Relaxed point defects in MgCo3Al8O16 (P-4m2)

Each is one defect in a periodic cell, named by the atoms that it adds and removes. Nearby atoms may have rearranged, and its site needn't be the most stable one. Unless it was free, the lattice is the bulk crystal's, which may come from another functional.

One O vacancy (Al64Co24Mg8O127), relaxed in r2SCAN+U:
223
Lattice="0 11.4571 0 11.4571 0 0 11.4571 11.4571 -16.2037" pbc="T T T"
Mg 17.207 11.457 -16.198
Mg 11.46 17.186 -16.202
Mg 17.188 17.186 -16.201
O 13.061 14.318 -15.307
O 15.595 14.324 -15.311
O 18.796 14.316 -15.299
O 21.33 14.319 -15.297
O 15.595 20.047 -15.311
O 13.061 20.053 -15.308
O 18.795 20.055 -15.299
O 21.33 20.052 -15.297
Al 14.336 12.884 -15.201
Al 20.068 12.884 -15.178
Al 14.325 15.758 -15.189
Al 20.055 15.758 -15.186
Al 14.325 18.613 -15.189
Al 20.055 18.613 -15.186
Al 14.336 21.487 -15.201
Al 20.067 21.487 -15.178
O 13.057 11.457 -15.079
O 15.611 11.457 -15.087
O 18.797 11.457 -15.065
O 21.355 11.457 -15.057
O 13.048 17.186 -15.079
O 15.598 17.186 -15.079
O 18.778 17.186 -15.08
O 21.329 17.186 -15.078
Co 11.473 14.313 -14.156
Co 17.19 14.32 -14.167
Co 11.473 20.057 -14.156
Co 17.19 20.051 -14.167
O 14.345 10.187 -13.301
O 20.079 10.196 -13.264
O 14.345 12.727 -13.301
O 20.079 12.718 -13.264
O 14.321 15.918 -13.283
O 20.051 15.922 -13.282
O 20.051 18.449 -13.282
O 14.321 18.453 -13.283
Al 12.934 11.457 -13.169
Al 15.77 11.457 -13.168
Al 18.634 11.457 -13.153
Al 10.025 17.185 -13.169
Al 12.892 17.185 -13.167
Al 15.752 17.186 -13.167
Al 18.617 17.186 -13.168
Al 10.054 11.457 -13.15
O 11.514 10.204 -12.999
O 17.199 10.195 -13.042
O 11.514 12.709 -12.999
O 17.198 12.719 -13.041
O 11.456 15.92 -13.043
O 17.186 15.922 -13.046
O 17.186 18.449 -13.046
O 11.456 18.45 -13.043
Co 8.589 8.586 -12.142
Co 14.317 8.602 -12.148
Co 8.589 14.328 -12.142
Co 14.317 14.312 -12.148
O 15.883 11.457 -11.256
O 10.189 17.185 -11.258
O 12.719 17.186 -11.258
O 15.92 17.186 -11.26
O 18.447 17.186 -11.259
O 10.255 11.457 -11.23
O 18.445 11.457 -11.248
Al 11.476 10.007 -11.108
Al 17.166 10.032 -11.129
Al 11.476 12.907 -11.107
Al 17.166 12.883 -11.129
Al 11.453 15.76 -11.129
Al 17.182 15.752 -11.134
Al 11.453 18.611 -11.129
Al 17.182 18.62 -11.134
O 10.195 8.593 -11.017
O 12.72 8.573 -11.012
O 15.918 8.59 -11.026
O 18.444 8.594 -11.02
O 10.195 14.321 -11.016
O 12.72 14.341 -11.012
O 15.918 14.324 -11.026
O 18.444 14.32 -11.02
Co 14.055 11.457 -10.33
Co 8.602 11.457 -10.134
Co 8.587 17.186 -10.133
Co 14.321 17.186 -10.133
O 11.452 7.313 -9.22
O 17.178 7.32 -9.226
O 11.451 9.856 -9.21
O 17.182 9.867 -9.227
O 17.182 13.047 -9.227
O 11.451 13.058 -9.209
O 11.452 15.601 -9.22
O 17.178 15.594 -9.226
Al 7.146 8.593 -9.116
Al 10.024 8.584 -9.109
Al 12.888 8.592 -9.108
Al 15.744 8.612 -9.126
Al 7.146 14.321 -9.116
Al 10.024 14.33 -9.108
Al 12.888 14.322 -9.108
Al 15.744 14.303 -9.126
O 8.587 7.326 -8.996
O 14.32 7.33 -8.998
O 8.591 9.857 -9.001
O 14.3 9.885 -9.031
O 14.3 13.029 -9.031
O 8.591 13.057 -9
O 8.587 15.588 -8.996
O 14.32 15.584 -8.998
Mg 11.456 5.729 -8.094
Mg 11.457 11.457 -8.104
Mg 17.168 11.457 -8.114
Mg 17.183 17.186 -8.108
O 7.322 8.593 -7.208
O 9.852 8.591 -7.204
O 13.056 8.594 -7.208
O 15.58 8.605 -7.22
O 7.322 14.321 -7.208
O 9.852 14.323 -7.204
O 13.056 14.32 -7.208
O 15.58 14.309 -7.22
Al 8.587 7.156 -7.087
Al 14.324 7.159 -7.091
Al 8.587 10.031 -7.092
Al 14.315 10.042 -7.112
Al 8.587 12.883 -7.092
Al 14.315 12.873 -7.112
Al 8.587 15.759 -7.087
Al 14.324 15.756 -7.091
O 7.313 5.729 -6.979
O 9.864 5.729 -6.978
O 13.048 5.729 -6.979
O 15.598 5.729 -6.98
O 7.309 11.457 -6.985
O 9.865 11.457 -6.983
O 13.038 11.457 -6.978
O 15.593 11.457 -6.98
Co 5.719 8.595 -6.075
Co 11.456 8.594 -6.071
Co 5.72 14.319 -6.075
Co 11.456 14.321 -6.071
O 8.592 4.464 -5.182
O 14.325 4.463 -5.185
O 8.591 6.993 -5.182
O 14.325 6.994 -5.185
O 8.591 10.194 -5.186
O 14.32 10.193 -5.189
O 8.59 12.721 -5.186
O 14.32 12.721 -5.189
Al 4.298 5.729 -5.068
Al 7.161 5.729 -5.068
Al 10.024 5.729 -5.068
Al 12.892 5.729 -5.069
Al 4.292 11.457 -5.073
Al 7.158 11.457 -5.072
Al 10.023 11.457 -5.071
Al 12.891 11.457 -5.071
O 5.729 4.463 -4.944
O 11.458 4.465 -4.944
O 5.729 6.994 -4.944
O 11.458 6.993 -4.945
O 5.728 10.192 -4.944
O 11.455 10.193 -4.944
O 5.728 12.722 -4.944
O 11.455 12.721 -4.945
Co 2.868 8.597 -4.054
Co 8.596 8.595 -4.052
Co 2.868 14.318 -4.054
Co 8.596 14.32 -4.052
O 4.469 5.729 -3.156
O 6.996 5.729 -3.156
O 10.194 5.729 -3.156
O 12.723 5.729 -3.159
O 4.468 11.457 -3.158
O 6.996 11.457 -3.158
O 10.194 11.457 -3.158
O 12.722 11.457 -3.159
Al 5.734 4.295 -3.033
Al 11.459 4.296 -3.034
Al 5.734 7.162 -3.033
Al 11.459 7.162 -3.034
Al 5.732 10.025 -3.034
Al 11.459 10.024 -3.036
Al 5.732 12.889 -3.034
Al 11.459 12.89 -3.036
O 4.469 2.864 -2.916
O 6.999 2.863 -2.914
O 10.195 2.864 -2.915
O 12.725 2.865 -2.919
O 4.469 8.593 -2.916
O 6.999 8.594 -2.914
O 10.195 8.593 -2.915
O 12.725 8.593 -2.919
Co 2.867 5.728 -2.034
Co 8.596 5.729 -2.027
Co 2.868 11.457 -2.037
Co 8.596 11.457 -2.032
O 5.737 1.588 -1.12
O 11.463 1.588 -1.122
O 5.736 4.139 -1.12
O 11.462 4.14 -1.121
O 5.736 7.318 -1.12
O 11.462 7.318 -1.121
O 5.737 9.869 -1.12
O 11.463 9.869 -1.122
Al 1.432 2.865 -1.014
Al 4.309 2.866 -1.013
Al 7.163 2.861 -1.007
Al 10.038 2.863 -1.008
Al 1.432 8.592 -1.014
Al 4.309 8.591 -1.013
Al 7.163 8.596 -1.007
Al 10.038 8.594 -1.008
O 2.87 1.599 -0.898
O 8.604 1.594 -0.884
O 2.868 4.13 -0.894
O 8.6 4.127 -0.888
O 2.868 7.327 -0.894
O 8.6 7.33 -0.888
O 2.87 9.858 -0.898
O 8.604 9.863 -0.884
Mg 0.013 11.457 -0.003
